Relaxed surfaces of AsZnNi (F-43m)

Miller indices refer to the conventional cell with roughly a = 5.6 Å. A slab's termination, or an adsorbate's site, needn't be the most stable one. Unless it was free, the lattice is the bulk crystal's, which may come from another functional.

A (210) slab (20 As, 20 Ni and 20 Zn atoms), relaxed in r2SCAN:
60
Lattice="5.6144 0 0 0 12.5542 0 0 0 26.5342" pbc="T T F"
Zn 2.025 10.906 7.418
As 2.863 5.892 7.612
As 5.571 12.234 7.748
Zn 0.515 6.423 7.97
Ni 3.453 0.249 8.285
Zn 2.546 8.462 8.267
Ni 4.111 10.422 8.455
Ni 1.426 4.175 8.553
Zn 5.388 2.207 8.711
As 2.828 2.39 8.945
As 0.041 8.766 8.868
Ni 4.199 6.936 9.302
Ni 1.384 0.583 9.5
As 0.027 4.984 10.204
Zn 2.952 5.052 10.182
Zn 0.052 11.234 10.197
As 2.887 11.387 10.221
Ni 1.63 9.384 10.609
Ni 4.311 3.106 10.762
Zn 0.077 7.537 11.218
As 2.91 7.51 11.331
As 0.082 1.238 11.446
Zn 2.836 1.267 11.389
Ni 1.453 5.659 12.01
Ni 4.26 11.931 12.082
As 0.12 10.037 12.569
Zn 2.89 9.989 12.627
Zn 0.096 3.716 12.682
As 2.896 3.787 12.66
Ni 4.372 8.146 13.17
Ni 1.565 1.897 13.364
Zn 0.083 0.054 13.907
As 0.089 6.257 13.875
Zn 2.903 6.327 13.852
As 2.927 0.007 13.965
Ni 4.261 4.384 14.524
Ni 1.453 10.667 14.452
Zn 0.029 8.777 15.145
As 2.89 8.805 15.088
As 0.102 2.533 15.203
Zn 2.885 2.507 15.317
Ni 1.504 6.937 15.772
Ni 4.437 0.659 15.925
As 2.834 5.059 16.33
As 0.08 11.21 16.313
Zn 2.859 11.364 16.337
Zn 0.145 4.991 16.353
Ni 4.191 9.461 17.034
Ni 1.392 3.107 17.232
As 0.021 7.653 17.589
As 2.848 1.277 17.666
Zn 2.581 7.836 17.824
Ni 4.233 5.868 17.981
Ni 1.304 12.176 18.079
Ni 0.646 9.794 18.249
Zn 5.354 1.581 18.267
Zn 3.322 3.62 18.564
As 2.763 10.364 18.786
As 0.056 4.151 18.922
Zn 4.832 11.692 19.117

A (210) slab (10 As, 10 Ni and 10 Zn atoms), relaxed in r2SCAN with the first 12 atoms held:
30
Lattice="5.6144 0 0 -2.8072 6.2771 0 0 0 25.9065" pbc="T T F"
Ni -1.404 3.139 10.756
As 0 1.255 11.384
Zn 2.807 1.255 11.384
Ni 1.404 5.649 12.012
Zn 0 3.766 12.639
As 2.807 3.766 12.639
Ni 1.404 1.883 13.267
Zn 0 0 13.895
As 2.807 0 13.895
Ni -1.404 4.394 14.523
As 0 2.511 15.15
Zn 2.807 2.511 15.15
Zn -0.889 4.572 7.47
As 2.673 5.921 7.688
Ni 3.362 0.191 8.296
Zn -0.371 2.174 8.446
Ni 1.239 4.071 8.421
As 2.738 2.369 8.932
Ni 1.274 0.604 9.472
Zn 2.753 4.972 10.13
As -0.03 5.076 10.198
Ni 4.255 0.649 15.8
Zn 0.097 4.956 16.331
As 2.783 5.023 16.341
Ni 1.422 3.116 17.154
As 2.782 1.215 17.603
Zn -0.213 1.475 17.854
Ni -1.415 5.719 18.016
Zn 3.338 3.463 18.544
As 0.048 4.022 18.882

A (111) slab (5 As, 5 Ni and 5 Zn atoms), relaxed in r2SCAN with the first 5 atoms held:
15
Lattice="3.97 0 0 -1.985 3.4381 0 0 0 28.5667" pbc="T T F"
As 0 2.292 11.852
Zn 0 0 13.473
Ni 0 2.292 14.283
As 1.985 1.146 15.094
Zn 0 2.292 16.714
Zn 0 2.292 7.219
Ni 1.985 1.146 7.955
As 0 0 8.512
Zn 1.985 1.146 10.377
Ni 0 0 11.017
Ni 1.985 1.146 17.549
As 0 0 18.367
Zn 1.985 1.146 20.007
Ni 0 0 20.838
As 0 2.292 21.459

A (331) slab (10 As, 10 Ni and 10 Zn atoms), relaxed in r2SCAN with the first 12 atoms held:
30
Lattice="3.97 0 0 1.985 8.6524 0 0 0 26.2163" pbc="T T F"
Zn 3.97 3.643 10.854
Ni 1.985 2.277 11.176
As 3.97 0.911 11.498
Zn 1.985 6.831 12.142
Ni 3.97 5.465 12.464
As 1.985 4.099 12.786
Zn 1.985 1.366 13.43
Ni 0 0 13.752
As 3.97 7.286 14.074
Zn 3.97 4.554 14.718
Ni 1.985 3.188 15.04
As 3.97 1.822 15.362
Zn 3.97 2.433 7.309
Ni 1.985 1.09 7.488
As 1.985 8.496 7.57
Zn 1.985 5.937 8.207
Ni 3.97 4.515 8.632
As 1.985 3.199 8.735
Zn 1.985 0.368 9.701
Ni 1.985 7.697 9.899
As 3.97 6.337 10.171
Zn 1.985 7.855 16.102
Ni 3.97 6.45 16.28
As 1.985 5.057 16.598
Zn 1.985 2.085 17.211
Ni 3.97 0.866 17.867
As 3.97 8.136 18.007
Zn 3.97 5.44 18.479
Ni 1.985 3.968 18.659
As 3.97 2.886 19.129

A (110) slab (8 As, 8 Ni and 8 Zn atoms), relaxed in r2SCAN:
24
Lattice="3.97 0 0 0 5.6144 0 0 0 27.875" pbc="T T F"
As 0 0.035 6.95
Ni 1.985 1.242 7.106
Zn 0 2.695 7.089
As 1.985 2.808 8.933
Ni 0 4.25 8.921
Zn 1.985 5.582 9.081
Zn 0 2.847 10.929
As 0 0.03 10.966
Ni 1.985 1.457 10.986
As 1.985 2.848 12.949
Ni 0 4.242 12.922
Zn 1.985 0.038 12.963
As 0 0.041 14.926
Zn 0 2.845 14.912
Ni 1.985 1.435 14.953
Zn 1.985 0.039 16.946
As 1.985 2.837 16.909
Ni 0 4.264 16.889
Zn 0 2.775 18.794
As 0 0.001 18.942
Ni 1.985 1.443 18.954
Ni 0 4.049 20.769
Zn 1.985 5.502 20.786
As 1.985 2.842 20.925

A (311) slab (27 As, 27 Ni and 27 Zn atoms), relaxed in r2SCAN with the first 39 atoms held:
81
Lattice="6.8762 0 0 3.4381 11.4029 0 0 0 29.6385" pbc="T T F"
Zn 3.438 3.11 11.222
Zn 4.584 6.911 11.222
Zn 5.73 10.712 11.222
As 4.584 0.691 12.068
As 5.73 4.492 12.068
As 6.876 8.293 12.068
Ni 2.292 1.382 12.492
Ni 3.438 5.183 12.492
Ni 4.584 8.984 12.492
Zn 6.876 2.073 12.915
Zn 8.022 5.874 12.915
Zn 9.168 9.675 12.915
As 2.292 3.455 13.761
As 3.438 7.256 13.761
As 4.584 11.057 13.761
Ni 5.73 0.346 14.184
Ni 6.876 4.147 14.184
Ni 8.022 7.948 14.184
Zn 3.438 1.037 14.608
Zn 4.584 4.838 14.608
Zn 5.73 8.639 14.608
As 5.73 2.419 15.454
As 6.876 6.22 15.454
As 8.022 10.021 15.454
Ni 3.438 3.11 15.877
Ni 4.584 6.911 15.877
Ni 5.73 10.712 15.877
Zn 0 0 16.3
Zn 1.146 3.801 16.3
Zn 2.292 7.602 16.3
As 2.292 1.382 17.147
As 3.438 5.183 17.147
As 4.584 8.984 17.147
Ni 6.876 2.073 17.57
Ni 8.022 5.874 17.57
Ni 9.168 9.675 17.57
Zn 4.584 2.764 17.993
Zn 5.73 6.565 17.993
Zn 6.876 10.366 17.993
As 6.74 0.101 7.112
Ni 4.549 0.635 7.728
Zn 3.045 9.139 7.71
Zn 2.111 1.322 7.959
Zn 3.799 5.063 8.268
As 4.389 2.694 8.67
As 5.644 6.666 8.733
As 6.84 10.343 8.768
Zn 7.884 7.959 9.003
Ni 4.565 10.806 9.043
Ni 2.159 3.464 9.24
Ni 3.352 7.282 9.16
Zn 6.637 4.286 9.326
Zn 5.827 0.287 9.676
As 1.086 1.718 10.395
As 2.217 5.556 10.386
As 3.43 9.279 10.473
Ni 5.718 2.477 10.748
Ni 6.892 6.294 10.759
Ni 8.009 9.929 10.803
As 7.963 7.968 18.643
As 5.667 0.365 18.729
As 6.893 4.173 18.818
Ni 3.347 0.965 19.286
Ni 4.607 4.838 19.307
Ni 5.767 8.7 19.388
Zn 2.346 5.881 19.752
Zn 3.288 8.97 19.778
Zn 1.011 1.699 19.854
As 3.414 3.081 20.442
As 5.417 10.774 20.536
As 4.701 6.907 20.616
Ni 7.619 10.299 20.614
Ni 1.329 3.919 20.769
Ni 10.042 11.167 20.766
Ni 6.445 5.529 20.905
Zn 7.248 7.906 21.26
Zn 4.709 1.104 21.397
Zn 5.943 3.231 21.384
Ni 2.737 7.386 21.671
As 9.144 9.573 22.22
As 8.231 5.668 22.31
